Relaxed crystal structures

Nb3Ga (Pm-3n), relaxed in r2SCAN:
{"group": "Pm-3n", "cell": {"a": 5.164}, "sites": [["Ga", "2a", 0, 0, 0], ["Nb", "6c", 0.25, 0, 0.5]]}

NbGa4 (Im-3m), relaxed in r2SCAN:
{"group": "Im-3m", "cell": {"a": 6.023}, "sites": [["Nb", "2a", 0, 0, 0], ["Ga", "8c", 0.25, 0.25, 0.25]]}

NbC6 (R-3m), relaxed in r2SCAN:
{"group": "R-3m", "cell": {"a": 4.377, "c": 11.305}, "sites": [["Nb", "3a", 0, 0, 0], ["C", "18g", 0.3327, 0, 0.5]]}

NbC6 (P6/mmm), relaxed in r2SCAN:
{"group": "P6/mmm", "cell": {"a": 4.364, "c": 3.803}, "sites": [["Nb", "1a", 0, 0, 0], ["C", "6k", 0.333, 0, 0.5]]}

NbGa3C6 (Pm-3m), relaxed in r2SCAN:
{"group": "Pm-3m", "cell": {"a": 5.624}, "sites": [["Nb", "1a", 0, 0, 0], ["Ga", "3c", 0, 0.5, 0.5], ["C", "6e", 0.3869, 0, 0]]}

NbC8 (P6/mmm), relaxed in r2SCAN:
{"group": "P6/mmm", "cell": {"a": 4.998, "c": 3.903}, "sites": [["Nb", "1a", 0, 0, 0], ["C", "6m", 0.1684, 0.3368, 0.5], ["C", "2d", "1/3", "2/3", 0.5]]}

Nb5Ga3 (I4/mcm), relaxed in r2SCAN:
{"group": "I4/mcm", "cell": {"a": 10.318, "c": 5.053}, "sites": [["Nb", "4b", 0, 0.5, 0.25], ["Nb", "16k", 0.0759, 0.2207, 0], ["Ga", "4a", 0, 0, 0.25], ["Ga", "8h", 0.1652, 0.6652, 0]]}

Nb5Ga3 (I4/mcm), relaxed in PBEsol:
{"group": "I4/mcm", "cell": {"a": 10.245, "c": 5.015}, "sites": [["Nb", "4b", 0, 0.5, 0.25], ["Nb", "16k", 0.0761, 0.2209, 0], ["Ga", "4a", 0, 0, 0.25], ["Ga", "8h", 0.1654, 0.6654, 0]]}
